Relaxed structures from a DFT study of an O vacancy near the interface of amorphous Al2O3 on β-Ga2O3(-201)

They can include metastable forms and reference structures, such as a clean host or a free molecule. Learned potentials proposed many of the starting structures, and made any amorphous part.

A reaction's end (Al48Ga60HO161, charge +1), relaxed in HSE06:
270
Lattice="10.5862 0 0 0.3246 10.5813 0 0 0 25.3893" pbc="T T T"
Al 0.457 9.947 0.033
Ga 5.965 8.692 0.112
Ga 3.67 6.663 0.231
Ga 7.824 0.156 0.421
Ga 9.871 2.249 0.368
Ga 1.68 4.24 0.458
O 3.369 4.86 0.817
O 5.442 6.951 0.764
O 7.605 9.082 1.013
O 0.981 2.67 1.08
O 0.398 5.526 1.069
O 4.762 9.963 1.1
O 9.585 0.472 1.175
O 3.884 1.918 1.241
O 6.203 4.027 1.16
O 8.391 6.145 1.165
O 6.648 1.444 1.256
O 2.605 7.703 1.29
O 10.485 8.502 1.312
O 1.841 10.436 1.322
O 8.805 3.396 1.4
Ga 6.445 5.897 2.012
Ga 4.335 3.768 2.086
Ga 2.07 1.607 2.239
Ga 8.683 8.036 2.182
Ga 3.213 9.286 2.163
Ga 1.034 7.2 2.255
Ga 5.063 0.8 2.418
Ga 7.264 2.908 2.48
Ga 9.371 4.957 2.478
Ga 10.838 10.115 2.632
O 4.929 5.323 3.112
O 7.108 7.373 3.137
O 2.752 3.223 3.151
O 3.312 0.392 3.299
O 5.502 2.53 3.335
O 9.89 6.723 3.262
O 7.664 4.641 3.361
O 2.07 6.036 3.43
O 4.283 8.193 3.417
O 1.478 8.838 3.414
O 9.246 9.461 3.443
O 0.614 1.086 3.482
O 6.451 10.261 3.506
O 8.32 1.773 3.598
O 10.515 3.934 3.565
Ga 3.78 6.502 3.957
Ga 5.981 8.543 4.011
Ga 1.651 4.365 4.068
Ga 7.787 0.111 4.156
Ga 10.001 2.273 4.152
Ga 9.759 6.876 5.136
Ga 3.199 0.514 5.159
Ga 5.383 2.642 5.196
Ga 7.565 4.762 5.211
Ga 1.385 8.948 5.254
O 4.898 0.954 5.716
O 9.268 5.202 5.729
O 0.853 7.274 5.742
O 7.077 3.077 5.753
O 3.07 9.426 5.751
O 1.499 4.48 5.935
O 3.673 6.598 5.865
O 5.867 8.702 5.897
O 7.689 0.253 5.998
O 2.069 1.703 5.976
O 9.875 2.385 6.001
O 4.233 3.83 5.954
O 6.418 5.95 5.959
O 8.617 8.046 5.96
O 10.8 10.157 5.996
Ga 4.855 5.377 6.942
Ga 4.102 8.346 6.942
Ga 0.507 1.129 6.986
Ga 8.107 2.023 7.017
Ga 2.683 3.246 6.972
Ga 10.291 4.138 6.989
Ga 1.902 6.227 6.956
Ga 7.055 7.484 6.957
Ga 9.235 9.583 6.985
Ga 6.257 10.478 6.974
O 9.315 0.774 8.009
O 6.544 1.442 8.006
O 0.919 2.898 7.997
O 8.729 3.57 8.013
O 3.106 5.02 7.988
O 0.348 5.658 8.002
O 5.277 7.121 7.979
O 2.525 7.777 7.952
O 7.458 9.225 7.994
O 4.715 9.891 7.976
O 1.541 0.063 8.228
O 3.72 2.189 8.219
O 5.89 4.318 8.223
O 8.082 6.422 8.226
O 10.268 8.522 8.231
Ga 3.24 0.502 8.76
Ga 5.402 2.643 8.787
Ga 7.576 4.758 8.8
Ga 9.778 6.844 8.786
Ga 1.383 8.957 8.767
Ga 5.178 7.236 9.842
Ga 9.202 0.892 9.86
Ga 0.797 3.029 9.852
Ga 2.987 5.136 9.851
Ga 7.353 9.344 9.851
O 0.307 1.348 10.415
O 2.492 3.461 10.417
O 4.673 5.574 10.441
O 6.862 7.672 10.435
O 9.036 9.797 10.428
O 3.131 0.625 10.628
O 10.223 4.216 10.642
O 4.016 8.42 10.625
O 1.263 9.076 10.632
O 6.198 10.542 10.637
O 8.048 2.083 10.657
O 5.299 2.755 10.658
O 7.478 4.873 10.675
O 1.842 6.315 10.68
O 9.672 6.972 10.66
Ga 1.357 0.267 11.619
Ga 6.482 1.507 11.644
Ga 4.644 9.96 11.623
Ga 3.535 2.394 11.661
Ga 8.672 3.636 11.651
Ga 5.702 4.512 11.7
Ga 0.261 5.747 11.672
Ga 7.893 6.611 11.707
Ga 2.465 7.86 11.653
Ga 10.089 8.719 11.657
O 1.985 1.796 12.644
O 10.705 10.273 12.627
O 4.735 1.162 12.72
O 6.923 3.281 12.741
O 4.134 3.943 12.679
O 6.331 6.042 12.712
O 8.53 8.153 12.671
O 2.879 9.606 12.662
O 9.118 5.402 12.778
O 0.689 7.527 12.774
O 7.504 0.44 12.876
O 9.707 2.571 12.852
O 1.284 4.669 12.865
O 5.668 8.891 12.865
O 3.469 6.843 12.96
Ga 9.216 0.886 13.338
Ga 0.82 2.985 13.391
Ga 2.957 5.148 13.421
Ga 7.361 9.329 13.399
Ga 5.173 7.235 13.485
Al 2.793 9.739 14.421
Al 4.66 1.205 14.511
Al 6.884 3.374 14.521
Al 9.146 5.468 14.59
Al 0.565 7.647 14.572
O 6.282 1.758 15.039
O 4.446 10.152 14.955
O 8.541 3.85 15.076
O 0.19 5.982 15.106
O 2.164 8.243 15.139
O 1.286 0.235 15.15
O 9.078 0.97 15.188
O 0.727 2.915 15.232
O 2.866 5.058 15.243
O 3.504 2.303 15.342
O 5.703 4.519 15.296
O 5.364 7.327 15.336
O 7.269 9.447 15.259
O 8.047 6.623 15.394
O 9.996 8.754 15.386
Al 1.844 1.704 16.011
Al 6.477 6.055 16.03
Al 7.322 0.612 16.076
Al 3.995 3.902 16.053
Al 9.634 2.72 16.199
Al 5.564 9.016 16.154
Al 10.516 10.349 16.158
Al 1.344 5.196 16.403
Al 8.493 8.283 16.415
Al 2.356 8.313 16.93
O 5.669 0.066 17.081
O 0.112 1.371 17.124
O 7.965 2.237 17.081
O 10.403 4.222 17.174
O 3.967 9.017 17.247
O 8.725 10.182 17.225
O 1.534 6.796 17.331
O 6.77 7.944 17.342
O 2.553 4.176 17.421
O 2.611 1.003 17.533
O 7.089 5.059 17.496
O 1.042 9.439 17.46
O 4.957 3.522 17.606
O 9.38 7.232 17.707
Al 4.097 0.102 17.914
Al 6.71 3.255 17.86
Al 1.081 0.418 18.284
Al 8.322 5.985 18.351
Al 3.711 4.133 18.717
Al 0.406 7.512 18.692
Al 7.782 0.538 18.793
Al 10.412 4.215 18.903
O 6.56 1.944 19.11
H 8.762 4.485 19.136
Al 6.647 8.243 19.116
O 4.145 5.568 19.633
O 0.242 5.817 19.563
O 2.123 7.962 19.614
O 4.357 0.444 19.658
O 7.532 6.769 19.71
O 4.944 8.339 19.699
O 7.553 9.625 19.678
O 9.108 0.729 19.885
O 0.476 2.927 19.865
O 10.316 8.624 19.931
O 1.144 0.213 19.957
O 3.458 2.951 19.997
Al 3.61 7.192 20.101
Al 5.178 2.081 20.289
Al 4.421 9.713 20.793
Al 10.503 1.295 20.909
Al 1.934 3.083 20.866
Al 1.234 9.143 20.87
Al 9.056 9.63 20.871
O 5.801 3.725 20.959
Al 5.019 5.304 21.332
Al 0.347 5.857 21.327
Al 7.995 6.513 21.412
O 1.666 4.678 21.694
O 9.249 5.246 21.799
O 4.093 6.871 21.777
O 2.921 9.45 21.765
O 8.648 8.05 21.921
O 10.589 10.268 21.915
O 5.397 1.484 21.967
O 1.55 1.835 21.973
O 6.403 6.254 22.049
O 0.917 7.358 22.012
O 5.556 9.325 22.068
O 9.482 2.228 22.231
O 8.139 10.564 22.313
Al 6.157 0.078 22.75
Al 5.608 3.144 22.767
O 4.285 4.414 22.757
Al 5.482 7.657 22.819
Al 8.891 3.75 22.907
Al 9.252 0.666 23.225
Al 2.652 4.771 23.195
O 7.191 3.711 23.485
Al 3.107 9.429 23.562
Al 1.728 1.732 23.699
Al 0.985 7.392 23.748
Al 8.626 8.308 23.675
O 6.917 7.971 23.976
O 3.052 0.55 24.104
O 2.054 3.421 24.16
O 2.206 6.157 24.215
O 9.867 7.056 24.234
O 4.271 8.177 24.17
O 1.529 8.974 24.264
O 0.227 1.04 24.364
O 5.277 2.423 24.404
O 9.746 4.182 24.397
O 9.412 9.741 24.397
O 6.19 10.504 24.496
O 8.259 1.68 24.676
Al 4.491 0.981 25.152
Al 6.822 2.888 25.153
Al 9.585 5.677 25.301

A reaction's end (Al48Ga60HO161, charge +1), relaxed in HSE06:
270
Lattice="10.5862 0 0 0.3246 10.5813 0 0 0 25.3893" pbc="T T T"
Al 0.463 9.961 0.036
Ga 5.965 8.702 0.113
Ga 3.672 6.666 0.233
Ga 7.831 0.162 0.427
Ga 9.874 2.263 0.364
Ga 1.685 4.241 0.469
O 3.373 4.864 0.828
O 5.444 6.957 0.766
O 7.605 9.091 1.019
O 0.979 2.677 1.095
O 0.4 5.529 1.076
O 4.761 9.965 1.103
O 9.59 0.481 1.179
O 3.885 1.921 1.244
O 6.206 4.03 1.161
O 8.393 6.148 1.168
O 6.649 1.447 1.26
O 2.608 7.704 1.295
O 10.486 8.506 1.318
O 1.843 10.441 1.327
O 8.809 3.399 1.41
Ga 6.447 5.9 2.01
Ga 4.338 3.769 2.089
Ga 2.071 1.608 2.241
Ga 8.685 8.039 2.182
Ga 3.215 9.288 2.163
Ga 1.035 7.202 2.256
Ga 5.065 0.801 2.414
Ga 7.266 2.911 2.479
Ga 9.373 4.958 2.481
Ga 10.84 10.117 2.635
O 4.934 5.325 3.115
O 7.11 7.375 3.138
O 2.756 3.222 3.159
O 3.314 0.393 3.301
O 5.503 2.532 3.336
O 9.891 6.723 3.265
O 7.665 4.643 3.364
O 2.07 6.038 3.434
O 4.283 8.195 3.421
O 1.479 8.838 3.416
O 9.247 9.463 3.447
O 0.617 1.086 3.489
O 6.45 10.264 3.51
O 8.319 1.776 3.602
O 10.515 3.937 3.573
Ga 3.781 6.503 3.955
Ga 5.983 8.544 4.009
Ga 1.653 4.365 4.069
Ga 7.787 0.113 4.154
Ga 10.002 2.274 4.15
Ga 9.76 6.873 5.136
Ga 3.2 0.511 5.158
Ga 5.384 2.64 5.194
Ga 7.566 4.76 5.211
Ga 1.386 8.945 5.254
O 4.898 0.954 5.72
O 9.267 5.201 5.735
O 0.853 7.272 5.747
O 7.076 3.077 5.757
O 3.07 9.425 5.754
O 1.5 4.478 5.937
O 3.673 6.596 5.866
O 5.868 8.7 5.897
O 7.69 0.251 5.998
O 2.071 1.699 5.979
O 9.876 2.382 6.002
O 4.233 3.827 5.955
O 6.419 5.948 5.96
O 8.617 8.042 5.96
O 10.802 10.152 5.997
Ga 4.856 5.374 6.939
Ga 4.103 8.342 6.939
Ga 0.507 1.125 6.983
Ga 8.108 2.019 7.014
Ga 2.684 3.242 6.97
Ga 10.292 4.134 6.989
Ga 1.903 6.223 6.955
Ga 7.056 7.482 6.954
Ga 9.235 9.579 6.982
Ga 6.258 10.475 6.971
O 9.315 0.769 8.006
O 6.547 1.437 8.005
O 0.919 2.893 7.998
O 8.731 3.565 8.015
O 3.106 5.015 7.988
O 0.35 5.652 8.005
O 5.277 7.117 7.977
O 2.527 7.772 7.954
O 7.459 9.221 7.991
O 4.716 9.886 7.975
O 1.539 0.059 8.231
O 3.719 2.186 8.222
O 5.889 4.316 8.223
O 8.081 6.42 8.226
O 10.267 8.519 8.231
Ga 3.241 0.497 8.755
Ga 5.404 2.638 8.781
Ga 7.575 4.754 8.794
Ga 9.778 6.841 8.782
Ga 1.383 8.951 8.763
Ga 0.796 3.018 9.85
Ga 2.989 5.128 9.848
Ga 5.175 7.231 9.839
Ga 7.352 9.338 9.847
Ga 9.201 0.882 9.854
O 0.303 1.34 10.419
O 2.489 3.455 10.418
O 4.673 5.569 10.441
O 6.86 7.667 10.431
O 9.035 9.789 10.429
O 3.127 0.618 10.624
O 10.226 4.204 10.646
O 4.013 8.416 10.618
O 1.261 9.063 10.63
O 6.194 10.535 10.627
O 8.048 2.071 10.655
O 5.304 2.749 10.653
O 7.479 4.866 10.671
O 1.844 6.304 10.686
O 9.672 6.964 10.658
Ga 1.358 0.256 11.615
Ga 6.478 1.496 11.636
Ga 8.668 3.625 11.643
Ga 2.465 7.855 11.649
Ga 4.644 9.951 11.619
Ga 3.534 2.383 11.651
Ga 5.707 4.504 11.695
Ga 0.263 5.739 11.668
Ga 7.887 6.609 11.698
Ga 10.087 8.704 11.654
O 1.983 1.789 12.642
O 10.708 10.256 12.625
O 4.73 1.152 12.706
O 6.932 3.278 12.743
O 4.138 3.93 12.666
O 6.33 6.036 12.708
O 8.527 8.144 12.673
O 2.874 9.596 12.659
O 9.12 5.394 12.767
O 0.68 7.514 12.784
O 7.499 0.424 12.86
O 9.699 2.562 12.855
O 1.28 4.664 12.878
O 5.667 8.881 12.857
O 3.47 6.841 12.952
Ga 9.209 0.868 13.307
Ga 0.816 2.976 13.387
Ga 2.967 5.14 13.393
Ga 7.355 9.319 13.406
Ga 5.173 7.229 13.486
Al 2.783 9.728 14.419
Al 4.65 1.196 14.497
Al 6.884 3.361 14.527
Al 9.146 5.47 14.558
Al 0.556 7.642 14.583
O 4.435 10.147 14.944
O 6.274 1.742 15.013
O 1.277 0.226 15.147
O 8.562 3.844 15.088
O 0.192 5.97 15.136
O 9.072 0.944 15.165
O 0.688 2.882 15.229
O 2.923 5.068 15.216
O 2.152 8.24 15.153
O 3.499 2.302 15.329
O 5.711 4.508 15.286
O 5.357 7.324 15.337
O 7.25 9.447 15.259
O 8.044 6.605 15.387
O 9.978 8.725 15.412
Al 1.843 1.694 15.991
Al 6.467 6.054 16.035
Al 7.263 0.59 16.096
Al 9.573 2.559 16.09
Al 4.04 3.885 16.06
Al 5.552 9.017 16.16
Al 10.49 10.319 16.179
Al 1.508 5.271 16.399
Al 8.479 8.238 16.456
O 7.938 2.226 17.037
H 9.9 5.024 16.983
Al 2.338 8.358 16.954
O 5.647 0.084 17.071
O 0.069 1.381 17.118
O 10.537 4.327 17.204
O 3.952 9.047 17.246
O 8.713 10.182 17.228
O 1.55 6.826 17.345
O 6.751 7.983 17.34
O 2.64 4.209 17.387
O 2.585 1.029 17.531
O 7.006 5.104 17.509
O 1.027 9.477 17.459
O 4.993 3.475 17.624
O 9.339 7.159 17.744
Al 4.08 0.13 17.913
Al 6.766 3.28 17.917
Al 1.052 0.453 18.29
Al 8.263 5.889 18.487
Al 3.754 4.138 18.722
Al 0.385 7.457 18.741
Al 7.783 0.531 18.813
O 6.588 1.934 19.131
Al 10.123 4.256 19.066
Al 6.626 8.26 19.119
O 4.159 5.583 19.634
O 0.31 5.812 19.619
O 2.121 7.979 19.616
O 4.351 0.465 19.655
O 4.922 8.369 19.689
O 7.547 9.629 19.689
O 7.455 6.798 19.758
O 9.117 0.718 19.888
O 0.419 2.95 19.869
O 10.312 8.622 19.937
O 1.143 0.23 19.958
O 3.441 2.967 19.994
Al 3.607 7.204 20.1
Al 5.18 2.087 20.287
Al 1.9 3.115 20.842
Al 4.415 9.732 20.794
Al 10.499 1.312 20.912
Al 1.234 9.156 20.87
Al 9.057 9.627 20.882
O 5.79 3.733 20.954
Al 5.022 5.319 21.34
Al 0.366 5.875 21.366
Al 7.986 6.515 21.434
O 1.667 4.683 21.726
O 9.258 5.258 21.826
O 4.102 6.888 21.773
O 2.919 9.469 21.769
O 8.655 8.05 21.933
O 10.592 10.276 21.92
O 5.398 1.49 21.967
O 1.541 1.861 21.962
O 0.931 7.383 22.035
O 6.404 6.244 22.097
O 5.555 9.333 22.065
O 9.474 2.232 22.239
O 8.14 10.564 22.32
Al 6.156 0.083 22.751
Al 5.607 3.152 22.765
O 4.293 4.428 22.767
Al 5.484 7.666 22.825
Al 8.891 3.755 22.915
Al 9.253 0.669 23.227
Al 2.661 4.767 23.211
O 7.191 3.712 23.487
Al 3.11 9.439 23.562
Al 1.727 1.741 23.685
Al 8.632 8.315 23.684
Al 0.995 7.403 23.769
O 6.921 7.99 23.982
O 3.05 0.56 24.1
O 2.062 3.419 24.176
O 2.215 6.161 24.228
O 9.875 7.061 24.246
O 4.273 8.186 24.173
O 1.537 8.986 24.279
O 0.229 1.051 24.366
O 5.273 2.432 24.405
O 9.746 4.176 24.411
O 9.419 9.748 24.404
O 6.183 10.513 24.497
O 8.258 1.685 24.683
Al 4.487 0.991 25.147
Al 6.819 2.891 25.151
Al 9.588 5.678 25.306
